Relaxed structures from a DFT study of one H2O molecule on free-standing monolayer 1H-WSe2 with two Se vacancies, one in each face and as close as they can be

They can include metastable forms, forms that only their symmetry keeps from distorting, and reference structures, such as a clean host or a free molecule. Many lattices were held, and may come from another functional. Learned potentials proposed many of the starting structures, and made any amorphous part.

A sheet (2 H, 1 O, 52 Se and 27 W atoms), relaxed in r2SCAN+rVV10:
82
Lattice="14.869 8.5846 0 -14.869 8.5846 0 0 0 17" pbc="T T F"
Se -1.597 2.73 5.615
Se 1.595 2.73 5.617
Se -4.94 2.853 5.607
Se 4.94 2.853 5.608
Se -9.947 5.743 5.609
Se -6.616 5.727 5.61
Se -3.291 5.688 5.607
Se -0.001 5.685 5.609
Se 3.291 5.687 5.608
Se 6.616 5.727 5.61
Se 9.948 5.744 5.61
Se -11.71 8.603 5.617
Se -8.3 8.592 5.608
Se -4.957 8.586 5.613
Se -1.652 8.579 5.609
Se 1.651 8.578 5.61
Se 4.957 8.585 5.612
Se 8.3 8.592 5.608
Se 11.71 8.603 5.614
Se -6.603 11.452 5.61
Se -3.279 11.478 5.608
Se 0 11.465 5.606
Se 3.279 11.476 5.607
Se 6.603 11.451 5.609
Se -1.565 14.424 5.614
Se 1.564 14.423 5.615
W -1.402 0.811 7.267
W 1.397 0.81 7.266
W -6.604 3.813 7.266
W -3.275 3.765 7.266
W -0.002 3.753 7.268
W 3.275 3.766 7.267
W 6.604 3.814 7.267
W -8.284 6.684 7.267
W -4.948 6.665 7.266
W -1.648 6.656 7.267
W 1.646 6.655 7.267
W 4.948 6.664 7.267
W 8.284 6.685 7.267
W 11.623 6.711 7.267
W -9.972 9.54 7.267
W -6.625 9.539 7.267
W 0 9.545 7.266
W 6.625 9.538 7.266
W 9.974 9.539 7.266
W -3.297 9.554 7.266
W 3.297 9.553 7.266
W -4.939 12.417 7.267
W 4.939 12.416 7.266
W -1.622 12.453 7.266
W 1.622 12.451 7.266
W 3.248 15.292 7.267
W -0.001 15.551 7.266
Se -1.6 2.729 8.919
Se 1.595 2.731 8.917
Se -4.94 2.852 8.925
Se 4.941 2.854 8.926
Se -9.948 5.742 8.925
Se -6.615 5.726 8.923
Se -3.292 5.687 8.925
Se -0.001 5.685 8.925
Se 3.291 5.688 8.926
Se 6.616 5.727 8.924
Se 9.949 5.745 8.925
Se -11.708 8.602 8.917
Se -8.3 8.592 8.926
Se -4.957 8.586 8.92
Se -1.652 8.579 8.923
Se 1.651 8.578 8.923
Se 4.957 8.585 8.92
Se 8.301 8.592 8.925
Se 11.71 8.605 8.92
Se -6.602 11.452 8.924
Se -3.278 11.478 8.925
Se -0.001 11.466 8.925
Se 3.279 11.477 8.925
Se 6.603 11.451 8.923
Se -1.563 14.423 8.92
Se 1.562 14.421 8.918
H 0.031 0.019 9.99
O -0.164 17.069 10.934
H 0.567 0.332 11.394

A sheet (2 H, 1 O, 52 Se and 27 W atoms), relaxed in r2SCAN+rVV10:
82
Lattice="14.869 8.5846 0 -14.869 8.5846 0 0 0 17" pbc="T T F"
Se -1.599 2.792 6.807
Se 1.658 2.873 6.826
Se -6.631 5.718 6.826
Se -3.302 5.697 6.828
Se -0.002 5.716 6.841
Se 11.637 8.549 6.806
Se -11.692 8.635 6.848
Se -8.312 8.59 6.841
Se -4.978 8.572 6.847
Se 4.943 8.587 6.847
Se 8.27 8.572 6.828
Se 6.587 11.445 6.826
Se 9.92 11.426 6.81
Se 3.26 11.465 6.841
Se -4.965 14.29 6.841
Se -1.671 14.274 6.826
Se 4.9 14.325 6.827
Se 1.531 14.369 6.849
Se 4.94 2.861 6.855
Se 3.296 5.721 6.856
Se 6.596 5.718 6.851
Se -1.668 8.575 6.851
Se 1.638 8.582 6.853
Se -6.627 11.437 6.853
Se -3.32 11.432 6.856
Se -0.021 11.438 6.855
H 0.253 0.844 7.276
H -0.62 16.514 7.281
W 13.418 9.405 8.388
W 1.515 1.001 8.501
W -3.279 3.765 8.467
W 0.022 3.796 8.496
W 3.288 3.808 8.518
W 6.594 3.811 8.517
W -4.967 6.648 8.491
W -8.298 6.674 8.487
W -1.662 6.655 8.501
W 1.641 6.671 8.515
W 4.947 6.678 8.514
W 8.261 6.672 8.502
W -9.976 9.537 8.507
W -6.641 9.523 8.506
W -3.324 9.522 8.514
W -0.017 9.53 8.516
W 6.614 9.539 8.492
W 9.955 9.518 8.467
W 3.288 9.551 8.507
W -4.97 12.39 8.515
W -1.668 12.395 8.518
W 1.608 12.432 8.508
W 4.926 12.41 8.487
W 8.256 12.387 8.476
W -3.289 15.228 8.496
W -0.123 15.333 8.503
W 3.227 15.29 8.48
O 0 17.154 9.502
Se -1.613 2.725 10.096
Se -6.633 5.705 10.142
Se -3.308 5.666 10.145
Se 8.294 8.593 10.145
Se 11.689 8.595 10.095
Se 9.931 11.42 10.125
Se 6.598 11.454 10.143
Se 4.898 14.326 10.137
Se 1.626 2.834 10.193
Se -0.016 5.701 10.168
Se 3.295 5.721 10.18
Se 6.605 5.727 10.172
Se 9.911 5.724 10.169
Se -11.671 8.586 10.166
Se -8.311 8.572 10.158
Se -4.983 8.553 10.162
Se -1.671 8.562 10.172
Se 1.644 8.584 10.175
Se 4.957 8.6 10.162
Se -9.931 11.432 10.177
Se -6.626 11.429 10.175
Se -3.32 11.432 10.18
Se -0.011 11.446 10.176
Se 3.277 11.473 10.158
Se -1.655 14.32 10.194
Se 1.584 14.375 10.166

A sheet (2 H, 1 O, 52 Se and 27 W atoms), relaxed in r2SCAN+rVV10:
82
Lattice="14.869 8.5846 0 -14.869 8.5846 0 0 0 17" pbc="T T F"
Se -1.589 2.726 5.638
Se 1.602 2.726 5.639
Se -4.934 2.849 5.627
Se -9.942 5.739 5.63
Se -6.609 5.722 5.629
Se -3.284 5.683 5.63
Se 0.006 5.681 5.631
Se 3.298 5.682 5.63
Se 6.622 5.722 5.63
Se -11.703 8.598 5.636
Se -8.293 8.587 5.629
Se -4.95 8.581 5.632
Se -1.644 8.574 5.63
Se 1.658 8.573 5.63
Se 4.964 8.58 5.632
Se 8.306 8.587 5.629
Se 11.716 8.598 5.636
Se -9.922 11.433 5.628
Se -6.596 11.447 5.629
Se 6.61 11.447 5.628
Se -3.273 11.472 5.628
Se 0.007 11.46 5.626
Se 3.286 11.472 5.628
Se -4.915 14.323 5.63
Se -1.559 14.418 5.635
Se 1.571 14.418 5.635
W -1.395 0.804 7.288
W 0.007 3.749 7.289
W -6.598 3.81 7.286
W -3.27 3.761 7.288
W 3.283 3.761 7.289
W -8.276 6.679 7.287
W -4.942 6.66 7.287
W -1.641 6.652 7.288
W 1.654 6.652 7.288
W 4.955 6.66 7.287
W 8.289 6.679 7.287
W -13.462 9.389 7.288
W -9.966 9.535 7.287
W -6.618 9.534 7.287
W -3.291 9.548 7.287
W 0.007 9.54 7.286
W 3.304 9.549 7.286
W 6.631 9.534 7.286
W 9.979 9.535 7.286
W -8.258 12.393 7.287
W -4.934 12.411 7.287
W -1.616 12.447 7.286
W 1.629 12.448 7.286
W 4.947 12.411 7.286
W -3.24 15.29 7.288
W 3.253 15.289 7.288
W 0.007 15.545 7.286
Se -1.591 2.726 8.938
Se 1.603 2.725 8.939
Se -4.936 2.848 8.947
Se -9.941 5.739 8.944
Se -6.609 5.722 8.944
Se -3.285 5.684 8.946
Se 0.007 5.681 8.946
Se 3.299 5.684 8.946
Se 6.623 5.722 8.944
Se -11.702 8.598 8.939
Se -8.293 8.587 8.945
Se -4.95 8.581 8.941
Se -1.644 8.575 8.944
Se 1.658 8.575 8.944
Se 4.964 8.582 8.941
Se 8.307 8.588 8.944
Se 11.713 8.599 8.939
Se -9.921 11.432 8.947
Se -6.596 11.446 8.944
Se 6.609 11.447 8.944
Se -3.272 11.473 8.945
Se 0.007 11.462 8.946
Se 3.286 11.473 8.944
Se -4.914 14.323 8.945
Se -1.557 14.417 8.939
Se 1.569 14.418 8.94
H -0.011 0.004 9.996
O -0.03 16.983 10.949
H -0.041 0.681 11.374

A sheet (2 H, 1 O, 52 Se and 27 W atoms), relaxed in r2SCAN+rVV10:
82
Lattice="14.869 8.5846 0 -14.869 8.5846 0 0 0 17" pbc="T T F"
Se -1.588 2.73 5.627
Se 1.603 2.729 5.629
Se -4.932 2.853 5.619
Se -9.937 5.742 5.622
Se -6.606 5.727 5.622
Se -3.282 5.688 5.621
Se 0.008 5.685 5.622
Se 3.3 5.686 5.622
Se 6.625 5.726 5.622
Se -11.7 8.601 5.629
Se -8.29 8.592 5.622
Se -4.947 8.586 5.625
Se -1.642 8.579 5.622
Se 1.661 8.577 5.622
Se 4.966 8.584 5.625
Se 8.308 8.591 5.62
Se 11.718 8.603 5.626
Se -9.92 11.437 5.62
Se -6.594 11.451 5.622
Se -3.27 11.477 5.621
Se 0.009 11.465 5.619
Se 3.289 11.476 5.621
Se 6.613 11.451 5.622
Se -4.912 14.328 5.622
Se -1.556 14.424 5.626
Se 1.575 14.421 5.627
W -1.394 0.81 7.278
W -6.595 3.813 7.279
W -3.267 3.765 7.278
W 0.006 3.752 7.28
W 3.285 3.764 7.279
W -11.612 6.707 7.28
W -8.273 6.684 7.28
W -4.939 6.665 7.279
W -1.639 6.657 7.279
W 1.656 6.655 7.28
W 4.957 6.664 7.279
W 8.291 6.684 7.279
W -13.461 9.392 7.278
W -9.963 9.539 7.28
W -6.615 9.538 7.279
W 0.009 9.544 7.279
W 6.634 9.538 7.279
W 9.982 9.539 7.278
W -3.288 9.553 7.279
W 3.307 9.552 7.279
W -8.256 12.398 7.279
W -4.931 12.416 7.279
W 4.95 12.415 7.279
W -1.613 12.453 7.278
W 1.632 12.45 7.278
W -3.238 15.296 7.279
W 0.009 15.55 7.277
Se -1.591 2.728 8.93
Se 1.604 2.73 8.929
Se -4.931 2.852 8.938
Se -9.938 5.741 8.937
Se -6.606 5.726 8.937
Se -3.282 5.687 8.938
Se 0.008 5.684 8.937
Se 3.3 5.687 8.938
Se 6.625 5.726 8.937
Se -11.699 8.601 8.929
Se -8.29 8.592 8.938
Se -4.947 8.586 8.934
Se -1.642 8.579 8.937
Se 1.66 8.578 8.936
Se 4.966 8.585 8.933
Se 8.31 8.592 8.937
Se 11.718 8.605 8.931
Se -9.919 11.437 8.939
Se -6.593 11.451 8.937
Se -3.269 11.478 8.937
Se 0.009 11.466 8.938
Se 3.288 11.476 8.937
Se 6.613 11.45 8.936
Se -4.912 14.329 8.937
Se -1.554 14.424 8.931
Se 1.572 14.42 8.93
H -14.81 8.592 9.978
O 14.688 8.54 10.918
H 0.53 0.414 11.381
